Relaxed crystal structures

PbI2 (P63mc), relaxed in rev-vdW-DF2:
{"group": "P6_3mc", "cell": {"a": 4.57, "c": 14.115}, "sites": [["Pb", "2b", "1/3", "2/3", 0], ["I", "2a", 0, 0, 0.1346], ["I", "2b", "1/3", "2/3", 0.3654]]}

PbThI6 (P312), relaxed in rev-vdW-DF2:
{"group": "P312", "cell": {"a": 7.749, "c": 6.96}, "sites": [["Th", "1a", 0, 0, 0], ["Pb", "1c", "1/3", "2/3", 0], ["I", "6l", 0.3276, 0.3178, 0.2581]]}

PbThI6 (R3), relaxed in rev-vdW-DF2:
{"group": "R3", "cell": {"a": 7.765, "c": 20.76}, "sites": [["Th", "3a", 0, 0, 0], ["Pb", "3a", 0, 0, 0.3322], ["I", "9b", 0.3249, 0.3192, 0.0865], ["I", "9b", 0.6843, 0.6719, 0.9135]]}

PbSnI4 (P3m1), relaxed in rev-vdW-DF2:
{"group": "P3m1", "cell": {"a": 4.438, "c": 14.571}, "sites": [["Pb", "1a", 0, 0, 0], ["I", "1b", "1/3", "2/3", 0.1354], ["I", "1c", "2/3", "1/3", 0.8646], ["Sn", "1b", "1/3", "2/3", 0.5015], ["I", "1a", 0, 0, 0.3642], ["I", "1a", 0, 0, 0.6388]]}

SrPbSnI6 (R3m), relaxed in rev-vdW-DF2:
{"group": "R3m", "cell": {"a": 4.533, "c": 64.554}, "sites": [["Sn", "3a", 0, 0, 0], ["Sr", "3a", 0, 0, 0.1117], ["Pb", "3a", 0, 0, 0.8896], ["I", "3a", 0, 0, 0.6972], ["I", "3a", 0, 0, 0.6362], ["I", "3a", 0, 0, 0.4152], ["I", "3a", 0, 0, 0.8081], ["I", "3a", 0, 0, 0.2527], ["I", "3a", 0, 0, 0.5265]]}

Pb2InI5 (P3m1), relaxed in rev-vdW-DF2:
{"group": "P3m1", "cell": {"a": 4.579, "c": 18.736}, "sites": [["Pb", "1a", 0, 0, 0], ["I", "1b", "1/3", "2/3", 0.1032], ["In", "1c", "2/3", "1/3", 0.256], ["I", "1a", 0, 0, 0.3526], ["I", "1b", "1/3", "2/3", 0.5237], ["Pb", "1c", "2/3", "1/3", 0.6233], ["I", "1a", 0, 0, 0.726], ["I", "1c", "2/3", "1/3", 0.9005]]}

Pb2GaI5 (P3m1), relaxed in rev-vdW-DF2:
{"group": "P3m1", "cell": {"a": 4.562, "c": 18.205}, "sites": [["Pb", "1a", 0, 0, 0], ["I", "1b", "1/3", "2/3", 0.1065], ["Ga", "1c", "2/3", "1/3", 0.245], ["I", "1a", 0, 0, 0.3314], ["I", "1b", "1/3", "2/3", 0.5083], ["Pb", "1c", "2/3", "1/3", 0.6113], ["I", "1a", 0, 0, 0.7176], ["I", "1c", "2/3", "1/3", 0.897]]}

PbTeI6 (R3), relaxed in rev-vdW-DF2:
{"group": "R3", "cell": {"a": 7.612, "c": 20.14}, "sites": [["Te", "3a", 0, 0, 0], ["Pb", "3a", 0, 0, 0.328], ["I", "9b", 0.3131, 0.3176, 0.0892], ["I", "9b", 0.7019, 0.6691, 0.9124]]}

PbZrI6 (R3), relaxed in rev-vdW-DF2:
{"group": "R3", "cell": {"a": 7.558, "c": 20.002}, "sites": [["Zr", "3a", 0, 0, 0], ["Pb", "3a", 0, 0, 0.33], ["I", "9b", 0.3107, 0.3038, 0.0851], ["I", "9b", 0.7055, 0.6811, 0.9151]]}

PbTeI6 (R-3), relaxed in rev-vdW-DF2:
{"group": "R-3", "cell": {"a": 7.449, "c": 20.761}, "sites": [["Te", "3a", 0, 0, 0], ["Pb", "3b", 0, 0, 0.5], ["I", "18f", 0.348, 0.3122, 0.0805]]}

PbTeI6 (P312), relaxed in rev-vdW-DF2:
{"group": "P312", "cell": {"a": 7.554, "c": 6.974}, "sites": [["Te", "1a", 0, 0, 0], ["Pb", "1c", "1/3", "2/3", 0], ["I", "6l", 0.3252, 0.3088, 0.2561]]}
